Relaxed point defects in Al2SbP (I-42d)

Each is one defect in a periodic cell, named by the atoms that it adds and removes. Nearby atoms may have rearranged, and its site needn't be the most stable one. Unless it was free, the lattice is the bulk crystal's, which may come from another functional.

One interstitial H atom (Al24HP12Sb12, charge +1), loosely relaxed in r2SCAN:
49
Lattice="2.9141 -8.7422 -5.7847 2.9141 8.7422 -5.7847 8.7422 -2.9141 5.7847" pbc="T T T"
Sb 5.862 -2.882 -8.706
Al 4.383 -4.568 -7.244
Al 7.309 -1.212 -7.221
Al 4.395 1.231 -7.227
P 5.839 -5.82 -5.808
Sb 2.933 -2.894 -5.805
Sb 8.755 -2.914 -5.799
P 5.846 0.007 -5.783
Sb 2.929 2.914 -5.797
Sb 3.128 8.505 -5.574
Al 4.618 4.358 -4.355
Al 4.71 -7.249 -4.264
Al 7.071 -4.36 -4.348
Al 12.792 -4.403 -4.31
Al 10.418 -1.459 -4.339
Al 4.607 -1.446 -4.343
Al 7.083 1.464 -4.341
P 5.902 -8.756 -2.859
Sb 2.956 -5.84 -2.883
Sb 8.753 -5.82 -2.9
P 5.843 -2.907 -2.909
P 11.654 -2.896 -2.888
Sb 2.915 0.008 -2.894
Sb 8.753 0.005 -2.893
P 5.838 2.913 -2.902
Al 10.077 -9.797 -1.622
Al 10.2 -4.137 -1.453
Al 1.576 -1.78 -1.481
Al 7.299 -1.684 -1.459
Al 4.382 1.685 -1.458
Al 10.23 1.676 -1.464
Al 7.279 4.147 -1.453
Al 7.339 -7.507 -1.42
Al 4.44 -4.166 -1.448
P 8.786 -8.748 0.032
Sb 5.877 -5.841 0.006
P 2.995 -2.957 0.015
P 8.752 -2.911 -0.012
Sb 5.835 -0.002 -0.027
P 8.749 2.911 -0.041
Al 10.043 -7.28 1.449
Al 7.565 -4.381 1.439
Al 9.987 -1.459 1.421
Al 7.495 1.483 1.397
Al 4.2 -1.463 1.45
P 8.771 0.058 2.826
P 8.787 -5.842 2.885
Sb 5.875 -2.948 2.899
H 8.522 -1.884 4.877

One interstitial H atom (Al24HP12Sb12, charge -1), loosely relaxed in r2SCAN:
49
Lattice="2.9141 -8.7422 -5.7847 2.9141 8.7422 -5.7847 8.7422 -2.9141 5.7847" pbc="T T T"
Sb 5.827 -2.929 -8.687
Al 7.264 -1.212 -7.26
Al 4.37 -4.601 -7.216
Al 4.351 1.239 -7.246
P 5.816 -5.797 -5.756
Sb 2.936 -2.889 -5.776
Sb 8.702 -2.837 -5.777
P 5.804 -0.002 -5.815
Al 7.074 1.449 -4.415
Al 4.568 4.374 -4.411
Al 4.597 -7.281 -4.349
Al 12.885 -4.381 -4.343
Al 7.052 -4.332 -4.331
Al 4.576 -1.402 -4.289
Al 10.417 -1.431 -4.341
P 5.829 2.912 -3.064
P 5.833 -8.74 -2.909
Sb 2.912 -5.825 -2.895
Sb 8.754 -5.822 -2.918
P 5.825 -2.891 -2.877
P 11.639 -2.916 -2.907
Sb 8.728 0.019 -2.898
Sb 3.014 0.122 -2.778
Sb 8.65 5.708 -2.762
Al 10.164 -10.018 -1.463
Al 7.303 -7.503 -1.468
Al 1.499 -1.631 -1.481
Al 10.194 1.707 -1.467
Al 10.192 -4.152 -1.436
Al 4.371 -4.136 -1.448
Al 7.314 -1.698 -1.427
Al 4.653 1.896 -1.245
Al 7.006 3.913 -1.248
H 5.829 2.907 -0.37
P 8.751 -8.733 -0.006
Sb 5.853 -5.821 -0.032
P 2.909 -2.904 -0.018
P 8.757 -2.924 0.034
Sb 5.854 -0.094 0.046
Sb 11.617 -0.004 -0.039
P 8.756 2.874 0.023
Sb 11.655 5.822 -0.005
Al 9.985 -7.265 1.434
Al 7.471 -4.345 1.488
Al 4.167 -1.526 1.499
Al 10.012 -1.475 1.495
Al 7.523 1.411 1.452
P 8.761 -5.807 2.886
P 8.741 -0.026 2.924

One interstitial H atom (Al24HP12Sb12, atomic moments summing to 0.5 μB), loosely relaxed in r2SCAN:
49
Lattice="2.9141 -8.7422 -5.7847 2.9141 8.7422 -5.7847 8.7422 -2.9141 5.7847" pbc="T T T"
Sb 5.83 -2.932 -8.695
Al 7.259 -1.209 -7.276
Al 4.369 -4.586 -7.217
Al 4.361 1.232 -7.246
P 5.82 -5.787 -5.768
Sb 2.938 -2.886 -5.769
Sb 8.725 -2.818 -5.778
P 5.811 -0.012 -5.817
Al 4.582 -7.262 -4.357
Al 7.077 1.435 -4.419
Al 4.565 4.373 -4.414
Al 12.892 -4.37 -4.339
Al 7.062 -4.342 -4.338
Al 4.596 -1.417 -4.297
Al 10.444 -1.426 -4.326
P 5.826 2.899 -3.069
P 5.815 -8.713 -2.913
Sb 2.905 -5.82 -2.897
Sb 8.761 -5.816 -2.921
P 5.841 -2.897 -2.882
P 11.642 -2.918 -2.898
Sb 8.717 0.007 -2.889
Sb 3.026 0.088 -2.782
Sb 8.638 5.787 -2.802
Al 7.3 -7.495 -1.473
Al 4.371 -4.139 -1.459
Al 1.483 -1.633 -1.479
Al 10.213 1.684 -1.466
Al 10.17 -9.984 -1.439
Al 10.195 -4.151 -1.423
Al 7.321 -1.725 -1.418
Al 4.613 1.881 -1.274
Al 6.999 3.867 -1.245
H 5.831 2.889 -0.337
P 8.741 -8.713 0
Sb 5.845 -5.821 -0.034
P 2.897 -2.909 -0.035
Sb 11.626 -0.022 -0.032
P 8.778 2.879 0.01
P 8.752 -2.93 0.068
Sb 5.871 -0.108 0.069
Al 9.986 -7.257 1.437
Al 7.468 -4.378 1.492
Al 4.082 -1.5 1.478
Al 10.019 -1.471 1.51
Al 7.543 1.429 1.456
P 8.758 -5.812 2.892
P 8.746 -0.021 2.928
Sb 8.736 -2.912 5.776

One interstitial Na atom (Al24NaP12Sb12, charge +1), loosely relaxed in r2SCAN:
49
Lattice="2.9141 -8.7422 -5.7847 2.9141 8.7422 -5.7847 8.7422 -2.9141 5.7847" pbc="T T T"
Sb 5.837 -2.921 -8.682
Al 7.274 -1.219 -7.251
Al 4.424 -4.61 -7.225
Al 4.381 1.229 -7.245
P 5.875 -5.863 -5.794
Sb 2.931 -2.957 -5.805
Sb 8.766 -2.873 -5.814
P 5.83 0 -5.794
P 5.824 5.807 -5.784
Na 8.764 -5.837 -5.737
Al 4.609 -1.485 -4.39
Al 4.61 -7.298 -4.344
Al 12.899 -4.382 -4.345
Al 7.021 -4.311 -4.267
Al 10.444 -1.454 -4.331
Al 7.069 1.449 -4.344
Al 4.592 4.355 -4.341
Sb 2.851 -0.112 -2.979
P 5.838 -8.754 -2.902
Sb 2.932 -5.84 -2.902
P 5.796 -2.893 -2.868
P 11.676 -2.921 -2.909
Sb 8.743 -0.012 -2.898
P 5.837 2.906 -2.894
P 11.645 2.885 -2.902
Sb 8.755 -5.845 -2.816
Al 4.264 1.544 -1.604
Al 7.421 4.271 -1.597
Al 7.318 -1.708 -1.462
Al 10.187 1.666 -1.452
Al 10.233 -9.976 -1.419
Al 7.276 -7.548 -1.426
Al 4.36 -4.165 -1.438
Al 10.256 -4.148 -1.45
Al 1.433 -1.734 -1.439
P 8.757 -8.756 0
Sb 5.832 -5.84 -0.011
P 8.766 -2.946 -0.036
Sb 0.019 -0.022 -0.006
Sb 5.835 -0.045 -0.04
Sb 11.66 -0.009 -0.015
P 8.728 2.915 -0.013
Al 9.987 -7.303 1.45
Al 7.547 -4.405 1.407
Al 4.13 -1.453 1.417
Al 9.982 -1.482 1.399
Al 7.584 1.37 1.525
Sb 5.922 -2.839 2.795
P 8.814 -0.057 2.919

One interstitial Ag atom (AgAl24P12Sb12, charge +3), relaxed in r2SCAN:
49
Lattice="2.9141 -8.7422 -5.7847 2.9141 8.7422 -5.7847 8.7422 -2.9141 5.7847" pbc="T T T"
Sb 5.91 -2.874 -8.416
Al 4.479 1.206 -7.338
Al 4.336 -4.612 -7.188
Al 7.392 -1.091 -7.172
P 5.827 -5.826 -5.769
Sb 8.743 -2.921 -5.767
P 5.813 0.015 -5.769
P 5.814 5.822 -5.783
Al 4.596 -7.27 -4.35
Al 12.789 -4.202 -4.359
Al 10.437 -1.433 -4.39
Al 7.039 1.494 -4.378
Al 4.647 4.318 -4.365
Al 7.031 -4.354 -4.339
Al 4.582 -1.456 -4.343
P 5.856 -8.706 -2.911
Sb 2.922 -5.795 -2.934
Sb 8.729 -5.788 -2.89
P 5.8 -2.91 -2.896
P 11.608 -2.86 -2.85
Sb 8.662 -0.059 -2.939
Sb 2.896 -0.011 -2.878
P 5.809 2.881 -2.864
Al 10.101 1.653 -1.645
Al 10.19 -9.943 -1.477
Al 7.296 -7.476 -1.467
Al 4.352 -4.137 -1.467
Al 1.427 -1.699 -1.462
Al 7.265 4.214 -1.534
Al 10.169 -4.133 -1.443
Al 7.246 -1.71 -1.45
Al 4.327 1.676 -1.447
Sb 11.67 -0.167 -0.054
Sb 11.651 -11.634 -0.008
P 8.739 -8.722 -0.023
Sb 5.804 -5.819 -0.023
Sb 11.632 -5.789 0.006
P 8.704 -2.922 0.002
Sb 5.811 -0.007 -0.013
P 8.653 2.944 0.004
Ag 10.973 2.295 0.716
Al 9.964 -7.274 1.411
Al 7.479 -4.382 1.408
Al 9.93 -1.491 1.447
Al 4.129 -1.445 1.418
Al 7.445 1.459 1.446
P 8.715 -5.828 2.86
Sb 5.841 -2.885 2.867
P 8.746 0.026 2.879

One interstitial Ag atom (AgAl24P12Sb12, charge -1), relaxed in r2SCAN:
49
Lattice="2.9141 -8.7422 -5.7847 2.9141 8.7422 -5.7847 8.7422 -2.9141 5.7847" pbc="T T T"
Sb 5.842 -2.941 -8.697
Sb 5.821 2.916 -8.675
Al 7.253 -1.19 -7.271
Al 4.38 -4.594 -7.216
Al 4.343 1.227 -7.248
P 5.791 -5.805 -5.774
Sb 2.948 -2.913 -5.783
Sb 8.713 -2.818 -5.822
P 5.793 0.002 -5.824
P 11.662 -0.012 -5.779
Ag 8.767 -5.821 -5.482
Al 4.583 -7.27 -4.353
Al 7.03 1.472 -4.407
Al 4.594 4.348 -4.412
Al 12.902 -4.399 -4.349
Al 7.028 -4.309 -4.291
Al 4.596 -1.431 -4.329
Al 10.412 -1.445 -4.333
P 5.828 2.919 -3.01
P 5.827 -8.733 -2.927
P 5.797 -2.881 -2.866
P 11.653 -2.922 -2.933
Sb 2.931 0.032 -2.887
Sb 8.719 0.022 -2.918
Sb 8.731 5.806 -2.888
Sb 8.746 -5.821 -2.719
Al 1.465 -1.658 -1.468
Al 7.319 -1.698 -1.451
Al 4.424 1.727 -1.455
Al 10.21 1.689 -1.476
Al 7.246 4.114 -1.464
Al 10.18 -10.001 -1.437
Al 7.259 -7.551 -1.411
Al 4.352 -4.143 -1.435
Al 10.259 -4.099 -1.399
Sb 5.831 -5.826 -0.017
P 2.897 -2.905 -0.021
P 8.762 -2.903 0.002
Sb 5.846 -0.086 -0.007
Sb 11.624 -0.011 -0.049
P 8.789 2.876 -0.011
Sb 11.653 5.82 -0.008
Al 9.984 -7.272 1.429
Al 7.518 -4.364 1.426
Al 4.136 -1.481 1.448
Al 9.986 -1.454 1.454
Al 7.554 1.396 1.501
P 8.754 -5.814 2.862
P 8.767 -0.042 2.936

One interstitial Ag atom (AgAl24P12Sb12, atomic moments summing to 0.3 μB), relaxed in r2SCAN:
49
Lattice="2.9141 -8.7422 -5.7847 2.9141 8.7422 -5.7847 8.7422 -2.9141 5.7847" pbc="T T T"
Sb 5.83 -2.938 -8.696
Al 7.248 -1.214 -7.269
Al 4.381 -4.586 -7.211
Al 4.359 1.229 -7.248
P 5.805 -5.813 -5.768
Sb 2.928 -2.911 -5.782
Sb 8.723 -2.852 -5.812
P 5.805 -0.004 -5.815
P 11.659 -0.01 -5.778
Ag 8.775 -5.813 -5.519
Al 7.045 1.461 -4.394
Al 4.587 4.359 -4.393
Al 4.58 -7.279 -4.343
Al 12.898 -4.387 -4.347
Al 7.011 -4.309 -4.275
Al 10.423 -1.454 -4.333
Al 4.594 -1.44 -4.341
P 5.827 2.915 -2.983
P 5.818 -8.741 -2.911
Sb 2.91 -5.823 -2.892
P 5.796 -2.872 -2.858
P 11.659 -2.921 -2.921
Sb 2.913 0.003 -2.899
Sb 8.727 0.012 -2.919
Sb 8.746 -5.823 -2.74
Al 1.454 -1.675 -1.459
Al 7.318 -1.682 -1.451
Al 4.37 1.697 -1.494
Al 10.203 1.678 -1.475
Al 7.299 4.15 -1.517
Al 10.191 -9.99 -1.429
Al 7.253 -7.554 -1.414
Al 4.353 -4.142 -1.437
Al 10.25 -4.098 -1.408
Sb 5.829 -5.825 -0.016
P 2.899 -2.906 -0.014
P 8.757 -2.9 0.003
Sb 5.842 -0.05 -0.003
Sb 11.638 -0.01 -0.039
P 8.77 2.887 -0.011
Al 9.977 -7.277 1.44
Al 7.52 -4.37 1.423
Al 4.126 -1.463 1.442
Al 9.988 -1.452 1.447
Al 7.571 1.397 1.516
P 8.743 -5.819 2.872
Sb 5.842 -2.901 2.864
P 8.777 -0.04 2.941
Sb 8.742 -2.923 5.776

One interstitial N atom (Al24NP12Sb12, charge -3), loosely relaxed in r2SCAN:
49
Lattice="2.9141 -8.7422 -5.7847 2.9141 8.7422 -5.7847 8.7422 -2.9141 5.7847" pbc="T T T"
Sb 5.844 -2.921 -8.662
Sb 5.826 2.93 -8.642
Al 4.276 -4.647 -7.297
Al 7.261 -1.159 -7.252
Al 4.347 1.26 -7.2
P 5.689 -5.862 -5.845
Sb 8.77 -2.676 -5.792
P 5.797 0.012 -5.785
Sb 3.001 -2.894 -5.749
Al 7.526 -4.78 -4.746
Al 4.566 -7.266 -4.351
Al 7.05 1.473 -4.373
Al 4.56 4.366 -4.419
Al 12.918 -4.364 -4.319
Al 10.45 -1.379 -4.285
Al 4.655 -1.473 -4.232
P 5.788 2.922 -3.051
P 5.961 -3.05 -3.016
P 5.836 -8.715 -2.923
P 11.656 -2.908 -2.869
Sb 8.71 0.027 -2.85
Sb 3.015 0.102 -2.814
Sb 8.785 -5.815 -2.654
Sb 8.639 5.704 -2.742
Al 10.193 -9.97 -1.521
Al 4.45 -4.087 -1.501
Al 7.299 -1.834 -1.488
Al 1.507 -1.621 -1.484
Al 10.204 1.717 -1.452
Al 7.278 -7.522 -1.393
Al 10.258 -4.13 -1.332
Al 4.664 1.871 -1.172
Al 6.94 3.906 -1.15
P 8.781 -8.728 0.025
Sb 5.827 -5.815 0.007
P 2.907 -2.93 -0.04
Sb 5.811 -0.277 -0.039
Sb 11.586 -0.009 -0.008
N 5.802 2.876 -0.021
P 8.845 2.961 -0.007
P 8.779 -2.918 0.058
Al 7.02 1.816 1.04
Al 10.012 -7.244 1.438
Al 7.472 -4.326 1.5
Al 4.15 -1.562 1.5
Al 9.942 -1.43 1.557
P 8.609 0.086 2.801
P 8.764 -5.809 2.886
Sb 8.733 -2.904 5.772

One interstitial N atom (Al24NP12Sb12, charge -1), loosely relaxed in r2SCAN:
49
Lattice="2.9141 -8.7422 -5.7847 2.9141 8.7422 -5.7847 8.7422 -2.9141 5.7847" pbc="T T T"
Sb 5.815 -2.948 -8.793
Al 7.281 -1.176 -7.492
Al 4.237 1.283 -7.468
Al 4.392 -4.546 -7.238
P 6.004 0.375 -6.315
Sb 8.64 -2.824 -5.872
P 5.836 -5.786 -5.789
Sb 14.538 -2.911 -5.781
Sb 3.035 -2.783 -5.781
P 5.835 5.787 -5.783
Sb 8.695 2.786 -5.638
N 5.816 -0.209 -4.7
Al 4.607 -7.27 -4.388
Al 12.84 -4.379 -4.381
Al 10.378 -1.411 -4.447
Al 4.609 4.302 -4.375
Al 7.061 -4.322 -4.33
Al 6.906 1.198 -4.203
Al 4.661 -1.433 -4.076
P 5.921 -8.72 -3.032
Sb 2.921 -5.789 -2.983
P 11.536 -2.924 -3.032
Sb 8.747 -5.803 -2.894
P 5.812 2.89 -2.886
P 11.673 2.893 -2.886
P 5.836 -3.02 -2.753
Sb 2.843 -0.007 -2.788
Sb 8.8 -0.043 -2.849
Al 10.204 -9.958 -1.474
Al 7.256 -7.476 -1.455
Al 7.226 4.18 -1.46
Al 4.384 -4.278 -1.353
Al 10.21 -4.122 -1.448
Al 1.422 -1.714 -1.393
Al 7.347 -1.734 -1.427
Al 4.352 1.697 -1.435
Al 10.207 1.67 -1.437
Sb 5.877 0.001 -0.06
P 8.771 -8.689 -0.047
P 8.766 -2.945 0.05
Sb 11.659 -0.038 -0.027
P 8.703 2.921 -0.046
Al 10.036 -7.201 1.375
Al 7.508 -4.419 1.447
Al 4.214 -1.473 1.369
Al 7.505 1.467 1.438
Al 9.993 -1.469 1.472
Sb 5.841 -2.921 2.882
P 8.759 0.026 2.887

One interstitial N atom (Al24NP12Sb12, charge +1), loosely relaxed in r2SCAN:
49
Lattice="2.9141 -8.7422 -5.7847 2.9141 8.7422 -5.7847 8.7422 -2.9141 5.7847" pbc="T T T"
Sb 5.832 -2.951 -8.706
Sb 5.787 2.897 -8.641
Al 4.543 0.939 -7.36
Al 7.376 -1.316 -7.265
Al 4.321 -4.562 -7.22
P 5.786 -5.786 -5.782
Sb 8.767 -2.951 -5.771
P 5.957 -0.112 -5.797
P 11.609 0.016 -5.753
Sb 8.718 2.933 -5.769
Sb 3.546 2.394 -5.427
Al 12.92 -4.391 -4.377
Al 4.559 -1.42 -4.366
Al 4.602 -7.268 -4.331
Al 6.994 -4.315 -4.338
Al 10.418 -1.472 -4.33
Al 7.103 1.435 -4.335
Al 4.778 4.463 -4.244
Sb 2.914 0.378 -3.188
P 5.833 -8.733 -2.905
Sb 8.628 -5.766 -2.852
P 11.649 -2.98 -2.922
P 5.723 -2.889 -2.901
Sb 8.704 -0.068 -2.901
P 5.957 2.941 -2.85
P 11.549 2.771 -2.745
Al 1.342 -1.668 -1.488
Al 7.21 -1.711 -1.464
Al 4.386 1.798 -1.459
Al 10.133 -9.922 -1.432
Al 7.245 -7.499 -1.419
Al 4.344 -4.147 -1.434
Al 10.152 -4.135 -1.429
Al 7.349 4.183 -1.415
Al 10.012 1.437 -1.18
P 2.915 -2.818 -0.062
Sb 5.809 0.058 -0.052
Sb 11.659 -11.587 -0.032
Sb 11.591 -5.812 0.033
P 8.647 -2.943 0.014
P 8.691 2.949 0.048
N 10.412 0.155 0.058
Al 9.55 -1.054 1.123
Al 4.173 -1.392 1.417
Al 9.916 -7.293 1.502
Al 7.475 -4.429 1.539
Al 7.385 1.577 1.482
Sb 5.82 -2.873 2.891
P 8.601 0.117 2.934

One interstitial N atom (Al24NP12Sb12, charge -2, atomic moments summing to 0.5 μB), loosely relaxed in r2SCAN:
49
Lattice="2.9141 -8.7422 -5.7847 2.9141 8.7422 -5.7847 8.7422 -2.9141 5.7847" pbc="T T T"
Sb 5.841 -2.916 -8.68
Sb 5.811 2.938 -8.638
Al 4.281 -4.615 -7.297
Al 7.255 -1.177 -7.25
Al 4.354 1.25 -7.202
P 5.673 -5.85 -5.842
Sb 8.788 -2.707 -5.797
P 5.804 -0.001 -5.786
Sb 3.001 -2.884 -5.738
Al 7.529 -4.808 -4.74
Al 7.055 1.466 -4.386
Al 4.548 4.366 -4.43
Al 4.542 -7.251 -4.347
Al 12.914 -4.351 -4.33
Al 10.452 -1.385 -4.284
Al 4.696 -1.497 -4.235
P 5.778 2.915 -3.07
P 5.988 -3.062 -3.002
P 5.807 -8.695 -2.906
P 11.66 -2.905 -2.874
Sb 8.701 0.027 -2.853
Sb 3.069 0.068 -2.785
Sb 8.649 5.782 -2.801
Sb 8.806 -5.816 -2.651
Al 10.192 -9.931 -1.508
Al 4.448 -4.091 -1.51
Al 7.325 -1.842 -1.478
Al 1.493 -1.621 -1.473
Al 10.208 1.71 -1.463
Al 7.278 -7.511 -1.394
Al 10.273 -4.118 -1.327
Al 4.61 1.892 -1.198
Al 6.91 3.861 -1.168
P 2.893 -2.937 -0.052
Sb 11.637 -11.631 -0.022
P 8.77 -8.715 0.032
Sb 5.824 -5.805 0.003
Sb 11.591 -0.015 -0.017
N 5.787 2.817 -0.038
P 8.846 2.978 -0.038
P 8.807 -2.91 0.089
Sb 5.844 -0.34 0.069
Al 7.038 1.819 1.043
Al 10.011 -7.236 1.439
Al 7.477 -4.337 1.488
Al 4.04 -1.548 1.506
Al 9.979 -1.408 1.577
P 8.629 0.092 2.806
P 8.762 -5.802 2.886

One interstitial N atom (Al24NP12Sb12, atomic moments summing to 0.5 μB), loosely relaxed in r2SCAN:
49
Lattice="2.9141 -8.7422 -5.7847 2.9141 8.7422 -5.7847 8.7422 -2.9141 5.7847" pbc="T T T"
Sb 5.824 -2.961 -8.789
Al 7.411 -1.281 -7.534
Al 4.211 1.335 -7.504
Al 4.385 -4.539 -7.224
P 5.917 0.153 -6.439
P 5.825 -5.77 -5.77
Sb 8.684 -2.842 -5.828
Sb 3.057 -2.743 -5.771
Sb 2.932 2.843 -5.77
P 5.816 5.783 -5.799
Sb 8.592 2.725 -5.71
N 5.855 -0.087 -4.779
Al 4.595 -7.276 -4.4
Al 12.862 -4.369 -4.372
Al 10.405 -1.393 -4.437
Al 4.63 4.296 -4.359
Al 7.053 -4.313 -4.318
Al 4.684 -1.328 -4.089
Al 6.953 1.227 -4.067
P 5.938 -8.722 -3.064
Sb 2.913 -5.767 -3.014
P 11.541 -2.924 -3.023
Sb 8.738 -5.794 -2.886
P 11.654 2.883 -2.896
Sb 8.732 5.815 -2.908
P 5.832 -2.962 -2.783
Sb 8.838 -0.059 -2.797
Sb 2.85 0.019 -2.776
P 5.815 2.913 -2.827
Al 10.196 -9.961 -1.485
Al 7.261 -7.494 -1.479
Al 4.355 -4.236 -1.404
Al 10.198 -4.118 -1.437
Al 1.414 -1.714 -1.417
Al 7.342 -1.736 -1.407
Al 4.343 1.712 -1.395
Al 10.242 1.661 -1.399
Al 7.262 4.176 -1.419
P 8.771 -8.681 -0.059
Sb 5.884 0.008 -0.054
P 8.734 2.914 -0.019
Sb 11.622 5.831 -0.015
P 8.721 -2.983 0.068
Al 4.215 -1.485 1.338
Al 10.029 -7.176 1.353
Al 7.431 -4.472 1.45
Al 9.955 -1.487 1.487
Al 7.504 1.475 1.451
P 8.751 0.035 2.897

One interstitial Ni atom (Al24NiP12Sb12, charge +2, atomic moments summing to 1.3 μB), relaxed in r2SCAN:
49
Lattice="2.9141 -8.7422 -5.7847 2.9141 8.7422 -5.7847 8.7422 -2.9141 5.7847" pbc="T T T"
Sb 5.819 -2.929 -8.541
Al 4.465 1.201 -7.281
Al 4.338 -4.669 -7.175
Al 7.372 -1.181 -7.199
P 5.833 -5.838 -5.754
Sb 2.926 -2.906 -5.789
Sb 8.765 -2.946 -5.775
P 5.839 -0.01 -5.766
P 11.65 -0.002 -5.788
Al 10.433 -1.452 -4.351
Al 4.595 4.403 -4.392
Al 4.603 -7.287 -4.322
Al 7.062 -4.375 -4.322
Al 12.898 -4.292 -4.337
Al 4.602 -1.472 -4.327
Al 7.059 1.479 -4.347
P 5.852 -8.736 -2.902
Sb 2.922 -5.798 -2.899
Sb 8.741 -5.825 -2.883
P 5.839 -2.911 -2.888
P 11.653 -2.891 -2.867
Sb 2.928 0.013 -2.9
Sb 8.734 -0.011 -2.891
P 5.793 2.918 -2.904
Al 10.196 1.729 -1.57
Al 1.455 -1.677 -1.461
Al 7.306 4.154 -1.499
Al 10.175 -9.99 -1.435
Al 7.296 -7.509 -1.445
Al 10.203 -4.163 -1.446
Al 4.385 -4.139 -1.445
Al 7.283 -1.69 -1.436
Al 4.359 1.688 -1.436
Sb 5.824 -5.835 -0.016
P 2.918 -2.893 -0.017
P 8.729 -2.943 -0.015
Sb 11.615 -0.097 0.005
Sb 0.024 0.011 -0.005
Sb 5.827 0 -0.013
P 8.745 2.881 0.053
Ni 10.76 2.125 0.794
Al 9.982 -7.295 1.417
Al 7.499 -4.386 1.415
Al 4.155 -1.456 1.44
Al 9.898 -1.525 1.481
Al 7.482 1.424 1.482
P 8.771 -5.809 2.846
Sb 5.844 -2.92 2.872
P 8.724 -0.024 2.913

One interstitial Ni atom (Al24NiP12Sb12, charge -2), loosely relaxed in r2SCAN:
49
Lattice="2.9141 -8.7422 -5.7847 2.9141 8.7422 -5.7847 8.7422 -2.9141 5.7847" pbc="T T T"
Sb 5.815 -2.93 -8.55
Al 4.359 -4.621 -7.18
Al 7.32 -1.22 -7.21
Al 4.395 1.23 -7.238
Al 3.787 6.511 -6.674
P 5.867 -5.83 -5.779
Sb 2.934 -2.899 -5.786
Sb 8.806 -2.927 -5.807
P 5.833 -0.001 -5.782
Al 7.093 -4.346 -4.36
Al 12.981 -4.323 -4.382
Al 4.524 4.423 -4.412
Al 4.619 -7.248 -4.335
Al 10.439 -1.45 -4.326
Al 4.551 -1.389 -4.279
Al 7.031 1.484 -4.334
P 5.832 -8.742 -2.91
Sb 2.909 -5.798 -2.909
Sb 8.744 -5.826 -2.886
P 5.859 -2.892 -2.921
P 11.678 -2.922 -2.903
Sb 8.752 0.037 -2.9
P 5.793 2.937 -2.909
Sb 2.805 -0.154 -2.707
Al 10.193 -9.931 -1.481
Al 4.385 -4.115 -1.481
Al 7.309 -1.657 -1.456
Al 4.338 1.642 -1.514
Al 10.312 1.721 -1.507
Al 7.268 -7.499 -1.448
Al 10.214 -4.14 -1.449
Al 7.334 4.087 -1.448
Sb 11.661 -11.52 -0.017
P 8.725 -8.739 -0.032
Sb 5.791 -5.826 -0.043
P 2.989 -2.945 0.009
P 8.744 -2.916 -0.02
Sb 11.617 -0.134 0.022
Sb 5.834 0.01 -0.012
P 8.767 2.897 0.033
Ni 11.091 2.415 0.555
Al 9.975 -7.271 1.376
Al 7.506 -4.38 1.374
Al 4.169 -1.468 1.438
Al 7.518 1.469 1.433
Al 10.012 -1.567 1.533
P 8.747 -5.829 2.739
Sb 5.853 -2.93 2.882
P 8.758 0.011 2.87

One interstitial Ni atom (Al24NiP12Sb12, charge -1, atomic moments summing to 0.3 μB), relaxed in r2SCAN:
49
Lattice="2.9141 -8.7422 -5.7847 2.9141 8.7422 -5.7847 8.7422 -2.9141 5.7847" pbc="T T T"
Sb 5.797 -2.959 -8.712
P 8.7 -0.038 -8.704
Sb 5.799 2.909 -8.681
Al 7.223 -1.268 -7.268
Al 4.345 -4.596 -7.203
Al 4.325 1.227 -7.25
P 5.753 -5.823 -5.757
Sb 8.737 -2.89 -5.825
P 5.777 -0.033 -5.83
P 11.636 -0.003 -5.791
Sb 2.928 -2.896 -5.744
Ni 9.293 -5.463 -5.338
Al 4.539 4.36 -4.455
Al 7.099 -4.435 -4.387
Al 12.848 -4.406 -4.362
Al 7.031 1.433 -4.436
Al 4.548 -7.305 -4.347
Al 10.397 -1.454 -4.345
Al 4.588 -1.429 -4.264
P 5.808 2.92 -3.084
P 5.87 -2.95 -2.919
P 11.626 -2.931 -2.921
Sb 8.688 0.003 -2.926
P 11.632 2.924 -2.897
Sb 8.728 5.812 -2.898
Sb 8.745 -5.85 -2.817
Sb 3.05 0.138 -2.757
Al 7.201 4.096 -1.583
Al 7.245 -7.557 -1.469
Al 4.377 -4.144 -1.479
Al 1.486 -1.622 -1.515
Al 10.105 1.71 -1.469
Al 10.178 -9.988 -1.441
Al 10.215 -4.144 -1.413
Al 7.304 -1.729 -1.447
Al 4.719 2.006 -1.147
P 2.885 -2.919 -0.059
Sb 11.571 -0.005 -0.066
Sb 5.828 -5.841 -0.04
P 8.773 -2.914 0.026
Sb 5.839 -0.106 0.018
P 8.657 2.896 0.011
Sb 11.624 5.797 -0.016
Al 9.95 -7.274 1.441
Al 7.502 -4.376 1.425
Al 4.108 -1.507 1.43
Al 10.025 -1.484 1.513
Al 7.485 1.359 1.458
P 8.743 -0.021 2.927

One interstitial Ni atom (Al24NiP12Sb12, charge +1, atomic moments summing to 0.7 μB), relaxed in r2SCAN:
49
Lattice="2.9141 -8.7422 -5.7847 2.9141 8.7422 -5.7847 8.7422 -2.9141 5.7847" pbc="T T T"
Sb 5.845 -2.928 -8.688
P 8.74 -0.013 -8.689
Al 4.409 1.17 -7.291
Al 4.388 -4.596 -7.215
Al 7.304 -1.243 -7.235
P 5.836 -5.84 -5.786
Sb 8.755 -2.942 -5.796
P 5.836 -0.021 -5.793
Sb 3.011 2.892 -5.786
Sb 8.734 2.906 -5.799
Al 7.055 -4.371 -4.351
Al 4.592 -1.47 -4.356
Al 10.432 -1.474 -4.363
Al 7.074 1.437 -4.355
Al 4.595 -7.291 -4.344
Al 12.922 -4.349 -4.349
Al 4.657 4.395 -4.327
Sb 2.914 -5.828 -2.899
Sb 8.713 -5.826 -2.879
P 5.821 -2.925 -2.912
P 11.654 -2.933 -2.911
Sb 2.915 0.011 -2.932
Sb 8.748 -0.033 -2.907
P 5.84 2.876 -2.899
P 11.666 2.89 -2.893
Sb 8.746 5.801 -2.901
Al 10.166 -9.968 -1.474
Al 10.206 -4.163 -1.462
Al 4.375 -4.148 -1.457
Al 1.455 -1.675 -1.469
Al 7.28 -1.707 -1.467
Al 4.351 1.679 -1.461
Al 10.168 1.675 -1.482
Al 7.277 4.112 -1.462
Al 7.265 -7.524 -1.447
P 8.736 -8.746 -0.015
Sb 11.654 -5.834 -0.016
P 8.729 -2.952 -0.03
P 2.922 -2.906 -0.025
Sb 5.785 -0.048 -0.04
P 8.776 2.909 0.026
Ni 9.688 1.041 1.053
Al 9.977 -7.298 1.432
Al 7.507 -4.402 1.439
Al 4.133 -1.477 1.449
Al 9.929 -1.495 1.405
Al 7.365 1.447 1.417
P 8.781 -0.004 2.884
Sb 8.752 -2.892 5.743
